Relaxed crystal structures

ZnInCl3 (P1), relaxed in r2SCAN:
{"group": "P1", "cell": {"a": 6.356, "b": 6.168, "c": 7.345, "alpha": 80.54, "beta": 90.03, "gamma": 86.31}, "sites": [["Zn", "1a", 0, 0, 0], ["Zn", "1a", 0.4984, 0.0582, 0.7016], ["In", "1a", 0.0589, 0.657, 0.5763], ["In", "1a", 0.5639, 0.5021, 0.1464], ["Cl", "1a", 0.0364, 0.6359, -0.004], ["Cl", "1a", 0.3162, 0.2519, 0.4638], ["Cl", "1a", 0.3379, 0.1233, 0.974], ["Cl", "1a", 0.5186, 0.6975, 0.6888], ["Cl", "1a", 0.8342, 0.1738, 0.7285], ["Cl", "1a", 0.8268, 0.0847, 0.2426]]}
